Relaxed point defects in AcB3C3 (Pm-3n)

Each is one defect in a periodic cell, named by the atoms that it adds and removes. Nearby atoms may have rearranged, and its site needn't be the most stable one. Unless it was free, the lattice is the bulk crystal's, which may come from another functional.

One interstitial B atom (Ac16B49C48, charge +3), loosely relaxed in r2SCAN:
113
Lattice="9.999 0 0 0 9.999 0 0 0 9.999" pbc="T T T"
C 3.741 2.504 0.008
C 6.245 2.488 0.002
B 2.542 3.767 0.033
B 2.484 6.235 0.007
C 3.725 7.514 0.004
C 1.242 2.405 0.073
C 2.413 0.064 1.24
B 1.247 1.252 1.239
B 5.012 2.495 1.241
B 9.962 2.529 1.242
C 7.506 4.99 1.244
B 4.987 7.501 1.246
B 9.995 7.473 1.247
C 7.486 9.995 1.234
C 2.504 5.005 1.254
C 0.093 1.255 2.422
B 3.752 0.025 2.532
B 6.247 0.008 2.485
C 5.006 1.256 2.491
Ac 7.496 2.499 2.499
C 0.002 3.737 2.496
C 5.042 3.774 2.511
B 1.241 5.007 2.497
B 3.781 5.034 2.5
B 6.262 5.001 2.496
B 8.752 4.992 2.495
C 0.007 6.243 2.487
C 5.001 6.261 2.484
Ac 2.497 7.485 2.498
Ac 7.486 7.471 2.498
C 9.984 8.748 2.49
C 4.971 8.762 2.497
B 8.728 9.95 2.46
B 1.245 9.956 2.533
Ac 2.664 2.66 2.659
C 7.507 4.992 3.744
B 4.983 7.509 3.741
B 9.994 7.497 3.742
C 2.5 9.996 3.741
C 7.518 9.992 3.724
B 0.035 2.53 3.753
B 5.043 2.505 3.777
C 2.504 5.028 3.774
B 2.493 1.242 5.012
B 7.501 1.239 4.987
C 1.254 2.5 5.004
C 3.773 2.51 5.04
C 6.263 2.488 4.994
C 8.766 2.487 4.976
B 2.507 3.789 5.041
B 7.51 3.751 4.983
Ac 5.016 5.015 5.012
Ac 9.991 5.012 5.006
B 7.501 6.242 4.99
B 2.494 6.254 5.002
C 1.246 7.499 4.99
C 3.747 7.502 4.997
C 6.245 7.503 4.984
C 8.744 7.492 4.989
B 2.499 8.748 4.993
B 7.511 8.749 4.978
Ac 5.007 9.992 5.015
Ac 9.992 9.988 5.003
C 2.49 0.006 6.245
C 7.491 0.003 6.227
B 0.006 2.483 6.25
C 7.502 4.989 6.24
B 4.989 7.5 6.245
B 9.996 7.485 6.234
B 5 2.499 6.261
C 2.492 5.004 6.261
C 4.987 1.247 7.498
C 9.989 1.235 7.478
Ac 2.5 2.502 7.496
Ac 7.471 2.498 7.483
C 4.997 3.746 7.506
C 9.992 3.718 7.52
B 1.247 4.99 7.5
B 3.745 4.983 7.508
B 6.246 4.988 7.502
B 8.742 4.977 7.508
C 0.001 6.228 7.486
C 4.991 6.251 7.5
Ac 2.501 7.489 7.478
Ac 7.476 7.476 7.474
C 4.983 8.745 7.494
C 9.986 8.714 7.462
B 1.253 9.995 7.479
B 3.738 9.996 7.497
B 6.231 9.992 7.487
B 8.708 9.985 7.454
B 4.994 2.498 8.75
B 9.952 2.453 8.723
C 7.491 4.981 8.744
B 9.984 7.447 8.703
B 4.982 7.508 8.738
C 7.451 9.98 8.713
C 2.492 4.97 8.768
C 2.488 9.993 8.751
Ac 9.825 9.828 9.825
B 2.533 1.246 9.959
B 7.476 1.248 9.992
C 8.75 2.482 9.986
B 7.5 3.739 9.993
Ac 5.019 5.008 9.991
Ac 9.989 4.993 9.99
B 7.488 6.226 9.991
C 8.717 7.448 9.982
C 1.236 7.48 9.989
C 6.228 7.495 9.997
B 2.459 8.741 9.961
B 7.453 8.713 9.984
Ac 4.998 9.991 9.988

One interstitial B atom (Ac16B49C48, charge +1), relaxed in r2SCAN:
113
Lattice="9.999 0 0 0 9.999 0 0 0 9.999" pbc="T T T"
Ac 5.087 0.001 0
Ac 5.018 5.001 0
Ac 9.961 4.996 0.003
B 2.489 6.18 0.039
B 7.49 6.252 0
C 6.241 7.501 0.009
C 8.733 7.498 0.015
B 7.486 8.726 0.01
C 1.21 7.405 0.085
C 3.764 7.408 0.077
B 2.483 8.374 0.306
B 4.987 2.503 1.221
B 9.991 2.501 1.224
C 2.494 4.962 1.261
C 7.492 4.996 1.252
B 4.991 7.464 1.288
B 9.982 7.461 1.292
C 7.493 9.985 1.255
C 2.503 9.595 1.414
Ac 2.489 2.419 2.424
C 0.014 1.215 2.461
C 4.961 1.218 2.46
Ac 7.49 2.493 2.5
C 4.998 3.725 2.491
C 9.987 3.724 2.493
B 1.226 4.943 2.498
B 3.754 4.945 2.494
B 6.244 4.98 2.508
B 8.733 4.982 2.506
C 5.008 6.219 2.519
C 9.964 6.219 2.521
Ac 7.485 7.476 2.517
C 5.006 8.718 2.538
C 9.977 8.718 2.541
B 1.224 9.895 2.541
B 3.75 9.894 2.534
B 6.241 9.979 2.504
B 8.737 9.981 2.503
Ac 2.489 7.327 2.665
C 7.486 0.001 3.747
B 0.003 2.493 3.728
B 4.978 2.494 3.728
C 2.486 4.948 3.756
C 7.487 4.983 3.752
B 5.009 7.492 3.776
B 9.969 7.489 3.78
C 2.481 9.972 3.767
B 2.489 3.758 4.938
Ac 5.001 0 4.995
Ac 9.977 0 5.003
B 2.489 1.245 4.972
B 7.489 1.251 4.995
C 1.234 2.506 4.958
C 3.745 2.497 4.959
C 6.242 2.498 4.976
C 8.736 2.49 4.984
B 7.49 3.749 4.982
Ac 4.999 5.001 4.997
Ac 9.98 4.999 5
B 7.489 6.25 5.016
C 1.234 7.5 5.04
C 3.744 7.495 5.041
C 6.242 7.509 5.015
C 8.737 7.502 5.023
B 7.489 8.748 5.003
B 2.489 8.754 5.025
B 2.491 6.242 5.06
C 2.497 0.026 6.228
B 5.009 2.509 6.218
B 9.968 2.507 6.222
C 7.492 5.015 6.247
C 2.494 5.052 6.243
B 0.001 7.506 6.272
B 4.975 7.507 6.271
C 7.492 9.997 6.251
Ac 2.488 2.674 7.33
B 6.241 0.017 7.494
B 8.736 0.02 7.494
B 1.229 0.109 7.462
B 3.755 0.107 7.454
C 5.002 1.281 7.457
C 9.969 1.281 7.459
Ac 7.491 2.52 7.481
C 5.013 3.779 7.478
C 9.971 3.78 7.481
B 6.245 5.015 7.492
B 8.734 5.018 7.493
B 1.224 5.054 7.505
B 3.754 5.057 7.502
C 4.992 6.275 7.505
C 9.98 6.273 7.509
Ac 7.487 7.507 7.499
C 0.019 8.782 7.539
C 4.963 8.784 7.539
Ac 2.489 7.585 7.578
C 2.476 0.418 8.577
C 7.484 0.012 8.743
B 4.994 2.535 8.707
B 9.987 2.533 8.712
C 2.485 5.035 8.739
C 7.485 5.003 8.747
B 4.985 7.496 8.776
B 9.993 7.494 8.78
B 2.494 1.62 9.689
C 1.216 2.585 9.924
C 3.767 2.587 9.918
B 7.49 1.271 9.988
C 6.245 2.5 9.984
C 8.736 2.495 9.989
B 7.488 3.745 9.998
B 2.489 3.815 9.961
B 2.492 9.985 9.986
Ac 9.894 9.994 9.998

One interstitial B atom (Ac16B49C48, charge +2, atomic moments summing to 0.7 μB), relaxed in r2SCAN:
113
Lattice="9.999 0 0 0 9.999 0 0 0 9.999" pbc="T T T"
B 7.48 1.249 -0.001
C 1.245 2.442 0.045
C 3.74 2.488 0.011
C 8.748 2.477 0
B 2.52 3.748 0.039
B 2.495 6.243 -0.001
C 3.727 7.51 0.006
C 2.446 0.048 1.245
B 1.245 1.245 1.242
B 5.008 2.49 1.241
B 9.956 2.535 1.243
C 7.506 4.989 1.246
B 4.985 7.503 1.244
B 9.997 7.477 1.247
C 7.484 9.984 1.236
C 2.512 5.007 1.253
C 0.047 1.245 2.438
B 3.748 0.038 2.518
C 5.005 1.254 2.504
Ac 7.49 2.499 2.504
C 0.013 3.739 2.49
C 5.037 3.77 2.508
B 1.242 5.006 2.492
B 3.786 5.043 2.499
B 6.26 4.999 2.497
B 8.752 4.993 2.493
C -0.001 6.242 2.488
C 5.001 6.261 2.491
Ac 2.503 7.484 2.499
Ac 7.488 7.479 2.498
C 0.003 8.749 2.484
C 4.978 8.762 2.491
B 1.245 9.953 2.535
B 6.245 9.995 2.494
B 8.74 9.968 2.45
Ac 2.662 2.658 2.658
C 2.487 0.006 3.739
B 0.042 2.516 3.746
C 7.502 4.992 3.744
B -0.001 7.496 3.74
B 4.99 7.505 3.745
C 7.512 9.997 3.726
B 5.047 2.503 3.786
C 2.502 5.029 3.77
B 2.494 1.244 5.008
B 7.506 1.245 4.986
C 1.256 2.51 5.002
C 3.77 2.503 5.036
C 6.263 2.497 5.001
C 8.764 2.483 4.977
B 7.505 3.747 4.988
B 2.501 3.787 5.043
Ac 5.018 5.015 5.014
Ac 9.992 5.007 5.004
B 7.505 6.244 4.987
B 2.497 6.258 5.001
C 1.247 7.504 4.985
C 3.746 7.499 4.999
C 6.246 7.507 4.982
C 8.746 7.489 4.989
B 2.495 8.748 4.992
B 7.503 8.743 4.983
Ac 5.006 9.992 5.008
Ac 9.988 9.987 5.005
C 2.495 0.003 6.244
B 9.997 2.492 6.244
C 7.507 4.989 6.245
B 4.986 7.502 6.244
B 9.995 7.487 6.231
C 7.491 9.997 6.228
B 5.001 2.496 6.26
C 2.498 5.004 6.261
B 8.705 9.988 7.447
C 4.986 1.245 7.499
C 9.979 1.236 7.478
Ac 2.499 2.504 7.489
Ac 7.479 2.497 7.487
C 0.006 3.725 7.514
C 5 3.745 7.506
B 1.245 4.985 7.504
B 3.747 4.989 7.504
B 6.245 4.985 7.504
B 8.744 4.985 7.503
C 4.984 6.245 7.501
C 9.993 6.229 7.486
Ac 2.499 7.488 7.483
Ac 7.475 7.475 7.474
C 4.989 8.745 7.496
C 9.991 8.719 7.459
B 1.25 9.997 7.478
B 3.74 9.997 7.495
B 6.231 9.992 7.488
B 9.969 2.449 8.739
C 7.49 4.982 8.745
B 9.989 7.448 8.703
B 4.986 7.503 8.742
C 2.478 9.997 8.748
C 7.454 9.981 8.719
B 4.994 2.495 8.752
C 2.486 4.974 8.764
Ac 9.825 9.826 9.826
B 2.535 1.245 9.952
C 6.245 2.492 9.998
B 7.496 3.737 9.995
Ac 5.009 5.003 9.992
Ac 9.99 5.001 9.987
B 7.49 6.229 9.993
C 1.237 7.484 9.98
C 6.229 7.489 9.991
C 8.72 7.453 9.988
B 2.451 8.742 9.97
B 7.447 8.703 9.985
Ac 5.002 9.987 9.988

C in place of one Ac atom (Ac15B48C49, charge -1), relaxed in r2SCAN:
112
Lattice="9.999 0 0 0 9.999 0 0 0 9.999" pbc="T T T"
C 1.191 2.178 0.004
C 1.225 7.528 0.003
C 8.754 7.546 0.007
B 5.028 2.712 1.217
C 2.531 5.022 1.24
C 7.495 5.042 1.243
B 9.989 7.582 1.195
B 9.981 2.257 1.305
B 4.992 7.586 1.266
C 2.387 9.889 1.298
C 7.536 9.91 1.294
Ac 2.526 2.445 2.397
Ac 7.491 2.461 2.426
C 4.997 1.273 2.465
C 9.984 3.699 2.454
C 5.023 3.802 2.534
B 1.246 4.968 2.486
B 3.75 5.012 2.508
B 6.255 5.018 2.519
B 8.748 4.988 2.488
C 9.994 6.19 2.51
C 4.995 6.293 2.505
Ac 2.456 7.495 2.513
Ac 7.526 7.506 2.515
C 9.984 8.705 2.492
C 4.989 8.775 2.506
B 1.192 9.933 2.48
B 3.72 9.986 2.487
B 6.246 9.976 2.493
B 8.788 9.964 2.469
C 0.006 1.204 2.563
B 5.006 2.516 3.742
C 2.489 4.966 3.733
C 7.502 4.98 3.739
B 0.005 2.454 3.755
B 4.991 7.512 3.751
B 9.99 7.466 3.751
C 2.509 9.986 3.756
C 7.476 9.99 3.754
Ac 4.992 0.014 4.997
B 2.501 1.246 4.993
B 7.494 1.244 4.993
C 1.258 2.493 4.988
C 3.751 2.493 4.993
C 6.252 2.498 4.991
C 8.743 2.479 4.993
B 2.504 3.709 4.99
B 7.493 3.719 4.99
Ac 0.001 4.948 4.968
Ac 4.995 5.003 4.995
B 2.482 6.224 4.995
B 7.512 6.233 4.999
C 1.242 7.473 4.993
C 3.741 7.485 4.998
C 6.245 7.502 4.995
C 8.748 7.463 5.001
B 2.521 8.748 4.996
B 7.474 8.755 4.996
Ac -0.001 9.96 4.997
B 0.004 2.457 6.222
B 5.004 2.517 6.247
C 2.498 4.962 6.245
C 7.507 4.978 6.24
B 9.989 7.449 6.248
B 4.99 7.508 6.243
C 2.514 9.984 6.236
C 7.483 9.989 6.24
C 0.011 1.205 7.416
C 9.995 6.144 7.403
C 4.996 1.271 7.514
C 9.984 3.692 7.532
C 5.024 3.8 7.459
B 1.236 4.962 7.471
B 3.751 5.012 7.475
B 6.259 5.016 7.469
B 8.759 4.981 7.465
C 4.994 6.293 7.475
Ac 2.443 7.49 7.485
Ac 7.538 7.501 7.486
C 9.984 8.71 7.533
C 4.988 8.775 7.492
B 1.195 9.934 7.518
B 3.717 9.984 7.505
B 6.242 9.975 7.498
B 8.785 9.966 7.527
Ac 2.529 2.445 7.586
Ac 7.49 2.457 7.553
B 9.981 2.25 8.684
C 2.53 5.022 8.745
C 7.47 5.038 8.743
B 4.993 7.585 8.722
C 2.386 9.889 8.695
C 7.53 9.912 8.699
B 5.03 2.715 8.768
B 9.991 7.666 8.888
Ac 4.933 0.151 9.994
B 1.86 0.668 9.998
B 7.826 0.731 9.996
C 0.278 1.046 9.99
C 9.002 1.758 9.993
C 6.227 2.832 9.994
C 3.914 2.897 9.99
B 2.796 3.986 9.991
B 7.237 4.012 9.99
Ac 0.004 4.937 9.981
Ac 5.021 5.277 9.993
B 2.475 6.295 9.993
B 7.531 6.316 9.998
C 3.729 7.561 9.996
C 6.26 7.584 9.993
B 2.405 8.712 9.997
B 7.556 8.73 9.997

C in place of one Ac atom (Ac15B48C49, charge -3), loosely relaxed in r2SCAN:
112
Lattice="9.999 0 0 0 9.999 0 0 0 9.999" pbc="T T T"
B 7.487 3.714 0.002
C 1.241 7.51 0.005
C 8.737 7.549 0.009
B 2.444 8.666 0.018
Ac 5.027 9.982 0.007
B 2.368 0.72 0.088
C 1.148 1.574 0.136
Ac 9.934 5.05 0.061
B 9.85 1.713 0.893
B 4.981 2.52 1.237
C 2.484 4.984 1.234
C 7.48 4.978 1.249
B 4.99 7.473 1.25
B 9.993 7.598 1.206
C 7.524 9.98 1.243
C 2.524 9.785 1.345
C 9.983 1.17 2.42
Ac 2.424 2.461 2.407
B 1.219 9.921 2.45
B 8.776 9.955 2.415
C 4.971 1.23 2.484
Ac 7.559 2.484 2.452
C 5.001 3.734 2.51
B 3.736 4.973 2.49
B 6.253 4.985 2.504
C 4.99 6.227 2.49
C 9.982 6.259 2.503
Ac 2.468 7.452 2.51
Ac 7.518 7.5 2.473
C 5.017 8.718 2.523
C 9.983 8.728 2.494
B 3.753 9.931 2.516
B 6.254 9.983 2.493
B 1.198 4.985 2.571
B 8.773 4.993 2.587
C 9.99 3.884 2.749
B 4.982 2.484 3.72
B 9.99 2.544 3.72
B 5.005 7.481 3.746
C 7.475 9.986 3.744
C 2.51 4.992 3.752
C 7.467 5.016 3.764
B 9.982 7.5 3.754
C 2.5 9.976 3.768
Ac 9.987 0.004 4.999
B 2.503 1.228 4.984
B 7.478 1.234 4.979
C 1.245 2.495 4.97
C 3.736 2.485 4.983
C 6.237 2.488 4.977
C 8.73 2.487 4.978
B 2.489 3.726 4.976
B 7.486 3.745 4.986
Ac 4.993 4.984 4.995
B 2.506 6.235 5.009
B 7.469 6.261 5.011
C 1.243 7.502 5.004
C 3.747 7.481 5.01
C 6.239 7.493 5
C 8.734 7.5 5.012
B 2.501 8.745 5.008
B 7.479 8.75 4.997
Ac 4.992 9.984 4.989
Ac 9.987 5.039 5.054
C 7.478 0.002 6.232
B 4.985 2.488 6.235
B 9.978 2.502 6.211
C 2.496 4.989 6.246
C 7.478 5.013 6.246
C 2.513 9.982 6.246
B 4.998 7.484 6.252
B 9.988 7.517 6.271
C 9.927 3.778 7.439
C 4.979 1.23 7.493
C 0.002 1.28 7.519
Ac 2.496 2.426 7.491
Ac 7.473 2.46 7.487
C 4.994 3.74 7.485
B 1.228 4.997 7.501
B 3.745 4.995 7.485
B 6.251 4.994 7.487
B 8.726 5.011 7.484
C 4.997 6.239 7.483
C 9.981 6.265 7.511
Ac 2.463 7.493 7.508
Ac 7.525 7.531 7.531
C 5.005 8.732 7.493
C 9.994 8.765 7.549
B 3.754 9.955 7.501
B 6.247 9.981 7.496
B 8.816 0.013 7.604
B 1.187 9.978 7.601
B 9.904 2.575 8.659
C 2.51 5.017 8.716
C 7.492 4.979 8.743
B 4.991 7.476 8.746
C 2.483 9.871 8.724
C 7.517 9.978 8.735
B 4.975 2.512 8.764
B 9.992 7.598 8.818
C 1.168 2.879 9.71
C 8.721 2.37 9.933
B 2.515 3.78 9.897
B 7.545 1.157 9.956
C 6.227 2.492 9.986
C 3.772 2.575 9.995
Ac 5.002 5.001 9.988
B 2.487 6.236 9.995
B 7.481 6.255 9.996
C 3.75 7.466 9.997
C 6.234 7.474 9.992
B 7.586 8.796 9.997

C in place of one Ac atom (Ac15B48C49, charge -5), loosely relaxed in r2SCAN:
112
Lattice="9.999 0 0 0 9.999 0 0 0 9.999" pbc="T T T"
Ac 5.043 0.085 0.026
B 2.405 1.186 0.007
C 1.238 2.448 0.01
C 3.709 2.511 0.012
C 6.048 2.857 0.005
B 2.495 3.746 0.014
Ac 9.981 4.923 0.012
B 7.53 6.219 0.007
B 2.485 6.257 0.02
C 1.286 7.494 0.019
C 3.766 7.532 0.018
B 2.441 8.799 0.006
C 8.835 7.353 0.094
B 7.881 8.67 0.102
B 9.986 2.348 1.183
B 4.971 2.633 1.191
B 0.045 7.495 1.246
B 5.017 7.532 1.247
C 2.494 4.999 1.262
C 7.487 4.979 1.268
C 7.601 9.901 1.288
C 2.451 9.994 1.261
Ac 7.498 2.421 2.392
B 1.184 9.979 2.426
B 8.828 9.959 2.433
B 3.729 0.002 2.49
C 4.999 1.248 2.51
C 9.994 1.227 2.473
Ac 2.463 2.457 2.469
C 9.986 3.739 2.536
C 4.956 3.777 2.525
B 1.242 4.989 2.531
B 3.727 5.002 2.514
B 6.246 4.988 2.502
B 8.75 4.974 2.522
C 0.028 6.216 2.535
C 4.988 6.261 2.496
Ac 2.479 7.535 2.477
Ac 7.537 7.494 2.509
C 0.018 8.71 2.492
C 5.002 8.749 2.504
B 6.273 9.966 2.507
B 4.984 2.523 3.724
B 9.983 2.477 3.744
C 7.5 4.994 3.75
B 4.991 7.494 3.731
C 7.497 9.993 3.745
C 2.489 4.993 3.756
B 0.021 7.487 3.769
C 2.47 9.988 3.757
Ac 4.933 0.01 4.975
B 2.474 1.243 5.002
B 7.416 1.227 4.994
C 1.241 2.496 5
C 3.723 2.51 4.986
C 6.227 2.533 4.957
C 8.74 2.49 5.015
B 2.498 3.742 4.992
B 7.489 3.74 4.986
Ac 5.011 5.009 4.995
Ac 9.985 4.982 5.012
B 2.494 6.248 4.992
B 7.498 6.278 5.026
C 1.258 7.483 5.001
C 3.739 7.486 4.989
C 6.233 7.499 4.97
C 8.765 7.485 5.041
B 2.479 8.746 5.005
B 7.399 8.798 4.996
Ac 9.924 9.994 5.05
C 7.254 0.004 6.122
B 4.959 2.526 6.234
C 2.504 5.003 6.243
C 7.495 5.036 6.241
B 5.006 7.512 6.244
C 2.493 9.99 6.247
B 0.013 2.486 6.26
B 0.057 7.463 6.268
B 6.199 0.122 7.448
C 4.931 1.298 7.428
B 3.756 0.009 7.5
Ac 2.497 2.496 7.539
Ac 7.517 2.513 7.512
C 0.002 3.738 7.485
C 4.975 3.79 7.472
B 1.242 4.989 7.489
B 3.754 5.004 7.478
B 6.27 5.044 7.491
B 8.749 5.015 7.489
C 0.023 6.209 7.493
C 5.014 6.272 7.479
Ac 2.541 7.484 7.534
C 4.963 8.749 7.497
C 0.116 1.245 7.577
Ac 7.555 7.699 7.552
C 0.21 8.628 7.553
B 1.338 9.971 7.586
B 9.404 9.889 7.958
C 7.099 0.436 8.698
C 7.506 5.013 8.737
B 5.02 7.537 8.746
B 0.013 2.37 8.822
B 4.977 2.615 8.787
C 2.491 4.995 8.753
B 0.08 7.477 8.816
C 2.505 9.993 8.759
C 8.352 9.704 9.011
B 7.882 0.907 9.962
C 8.749 2.365 9.994
B 7.412 3.754 9.993
Ac 4.96 5.116 9.991
C 6.289 7.498 9.971

C in place of one Ac atom (Ac15B48C49, charge -7), loosely relaxed in r2SCAN:
112
Lattice="9.999 0 0 0 9.999 0 0 0 9.999" pbc="T T T"
C 0.306 0.126 0.023
B 1.831 0.937 0.007
C 3.918 2.747 0.004
B 7.534 3.702 0.014
Ac 5.109 5.002 0.008
B 7.542 6.239 0.032
C 3.908 7.253 0.001
C 1.221 7.5 0.007
C 6.281 7.528 0.001
C 8.734 7.466 0.027
Ac 0.043 4.9 0.095
B 1.681 9.145 0.078
B 0.101 1.744 0.694
B 5.049 2.555 1.228
B 5.045 7.442 1.212
B 0.038 7.495 1.218
C 7.609 9.986 1.168
C 2.422 0.024 1.33
C 2.536 5.005 1.253
C 7.534 4.97 1.271
B 9.332 9.955 1.602
C 0.14 1.255 2.349
Ac 7.694 2.36 2.434
Ac 2.459 2.511 2.362
Ac 2.533 7.528 2.396
C 0.11 8.698 2.396
B 3.773 0.016 2.506
B 6.32 0.009 2.503
C 5.019 1.263 2.481
C 5.086 3.761 2.523
B 3.787 5.008 2.501
B 6.322 4.995 2.532
C 5.075 6.247 2.507
C 0.01 6.262 2.51
Ac 7.591 7.63 2.486
C 5.026 8.753 2.493
B 1.274 9.997 2.487
B 1.234 5.016 2.605
B 8.791 5.005 2.602
C 0.018 3.908 2.784
C 2.515 0 3.739
B 5.039 2.521 3.713
B 0.037 2.558 3.721
B 0.02 7.517 3.749
B 5.034 7.486 3.733
C 2.528 5.033 3.76
C 7.503 5.029 3.781
C 7.314 0.004 3.875
Ac 0.006 0.014 4.994
Ac 5.004 0.007 4.978
B 2.569 1.23 4.974
B 7.447 1.218 4.993
C 1.265 2.502 4.984
C 3.763 2.527 4.955
C 6.255 2.516 5.005
C 8.759 2.501 4.977
B 2.511 3.742 4.99
B 7.515 3.746 4.985
Ac 5.005 5.002 4.994
B 2.524 6.284 5.01
B 7.497 6.274 5.009
C 1.257 7.529 5.012
C 3.766 7.477 4.981
C 6.248 7.503 5.03
C 8.758 7.505 5.007
B 2.563 8.776 4.993
B 7.445 8.792 5.013
Ac 0.018 5.051 5.081
C 2.704 0.003 6.1
B 4.98 2.516 6.241
B 9.981 2.493 6.227
C 2.517 5.014 6.259
C 7.52 5.008 6.256
B 4.973 7.491 6.258
B 9.977 7.533 6.288
C 7.485 9.994 6.264
B 3.691 9.995 7.427
C 4.952 1.246 7.487
C 9.849 1.306 7.546
Ac 2.444 2.355 7.528
Ac 7.458 2.477 7.494
C 5.015 3.757 7.478
C 9.993 3.758 7.481
B 1.271 5.006 7.517
B 3.74 5.01 7.502
B 6.258 4.994 7.472
B 8.763 4.996 7.514
C 5.009 6.238 7.478
C 9.993 6.25 7.531
Ac 7.472 7.498 7.538
C 4.949 8.746 7.494
B 6.186 9.982 7.513
Ac 2.404 7.658 7.603
C 9.833 8.7 7.633
B 8.673 9.991 7.582
B 0.583 0.02 8.287
C 2.263 0.001 8.721
B 9.934 2.481 8.692
C 2.518 5.007 8.732
C 7.438 9.973 8.719
B 5 2.562 8.784
C 7.53 4.974 8.756
B 4.993 7.435 8.784
B 9.919 7.499 8.82
B 7.523 1.172 9.925
C 8.741 2.366 9.903
C 1.323 2.513 9.859
Ac 4.792 0.001 9.989
C 6.29 2.456 9.994
B 2.578 3.741 9.951
B 2.557 6.268 9.983
B 7.545 8.773 9.974

C in place of one Ac atom (Ac15B48C49, charge -2, atomic moments summing to 0.6 μB), relaxed in r2SCAN:
112
Lattice="9.999 0 0 0 9.999 0 0 0 9.999" pbc="T T T"
C 1.172 2.142 0.001
C 8.756 7.544 0.001
B 5.028 2.694 1.208
C 2.536 5.024 1.24
B 9.992 7.585 1.182
B 9.983 2.242 1.293
C 7.482 5.063 1.253
B 4.989 7.574 1.26
C 2.393 9.884 1.296
C 7.528 9.918 1.291
Ac 2.528 2.446 2.386
Ac 7.496 2.47 2.407
C 4.995 1.267 2.478
C 9.988 3.705 2.467
C 5.022 3.798 2.522
B 1.244 4.969 2.492
B 3.756 5.011 2.507
B 6.251 5.033 2.519
B 8.749 4.993 2.493
C -0.001 6.193 2.513
C 4.99 6.29 2.515
Ac 2.455 7.491 2.503
Ac 7.527 7.517 2.503
C 9.988 8.707 2.49
C 4.982 8.77 2.504
B 1.191 9.935 2.479
B 3.725 9.983 2.49
B 6.241 9.984 2.494
B 8.787 9.964 2.457
C 0.009 1.205 2.563
B 5.006 2.516 3.737
C 2.49 4.964 3.736
C 7.501 4.984 3.741
B 4.986 7.511 3.747
B 9.992 7.468 3.749
B 0.007 2.461 3.753
C 2.507 9.986 3.756
C 7.478 9.993 3.753
Ac 4.994 0.01 4.995
B 2.501 1.248 4.994
B 7.493 1.25 4.994
C 1.26 2.495 4.99
C 3.75 2.496 4.995
C 6.252 2.501 4.991
C 8.743 2.486 4.996
B 2.503 3.711 4.991
B 7.493 3.723 4.992
Ac 4.999 5.002 4.994
Ac 9.997 4.96 4.984
B 2.485 6.229 4.995
B 7.509 6.242 4.997
C 1.244 7.477 4.993
C 3.74 7.487 4.997
C 6.243 7.504 4.993
C 8.746 7.469 4.999
B 2.518 8.748 4.995
B 7.474 8.76 4.995
Ac 9.993 9.967 4.997
B 0.005 2.464 6.231
C 2.497 4.964 6.246
C 7.505 4.989 6.241
B 4.985 7.508 6.242
B 9.992 7.46 6.247
C 2.513 9.986 6.234
C 7.482 9.995 6.239
B 5.004 2.516 6.251
C 0.014 1.208 7.42
C 0.001 6.179 7.444
C 4.993 1.265 7.501
C 9.986 3.703 7.522
C 5.023 3.796 7.471
B 1.238 4.968 7.482
B 3.757 5.011 7.478
B 6.253 5.034 7.468
B 8.751 4.993 7.483
C 4.99 6.289 7.464
Ac 2.449 7.491 7.49
Ac 7.532 7.517 7.492
C 9.988 8.712 7.52
C 4.981 8.772 7.494
B 1.192 9.934 7.517
B 3.723 9.983 7.5
B 6.236 9.985 7.496
B 8.786 9.966 7.536
Ac 2.527 2.446 7.597
Ac 7.497 2.469 7.574
B 9.983 2.239 8.698
C 2.534 5.023 8.746
C 7.472 5.061 8.733
B 4.991 7.574 8.728
C 2.389 9.883 8.696
C 7.524 9.92 8.699
B 5.03 2.696 8.777
B 9.995 7.615 8.843
Ac 4.944 0.134 9.994
B 1.866 0.656 9.997
B 7.723 0.841 9.996
C 0.254 1.007 9.996
C 8.995 1.743 9.994
C 6.268 2.737 9.995
C 3.908 2.887 9.99
B 2.808 3.993 9.991
B 7.298 4.006 9.99
Ac 9.984 4.918 9.987
Ac 5.062 5.239 9.993
B 2.477 6.28 9.993
B 7.53 6.331 9.995
C 1.231 7.515 9.995
C 3.736 7.541 9.996
C 6.257 7.584 9.992
B 2.404 8.704 9.994
B 7.565 8.758 9.995
